Relaxed structures from a DFT study of gaseous Ni(CO)(PH3); name: carbonyl(phosphine)nickel

They can include metastable forms and fragments. An ion may have rearranged or come apart. Learned potentials proposed many of the starting structures.

The neutral form of Ni(CO)(PH3) (1 C, 3 H, 1 Ni, 1 O and 1 P atoms, singlet), relaxed in ωB97X-D3(BJ):
7
pbc="F F F"
Ni -0.563 0.08 -0.707
C -1.428 0.835 -2.011
O -1.979 1.368 -2.858
P 0.684 -0.46 0.983
H 2.075 -0.26 0.886
H 0.727 -1.771 1.499
H 0.485 0.208 2.207

The cation of Ni(CO)(PH3) (1 C, 3 H, 1 Ni, 1 O and 1 P atoms, charge +1, doublet), relaxed in ωB97X-D3(BJ):
7
pbc="F F F"
Ni -0.304 0.283 -0.761
C -0.978 0.915 -2.444
O -1.371 1.284 -3.422
P 0.498 -0.467 1.245
H 1.232 0.453 2.008
H 1.376 -1.559 1.2
H -0.454 -0.908 2.175
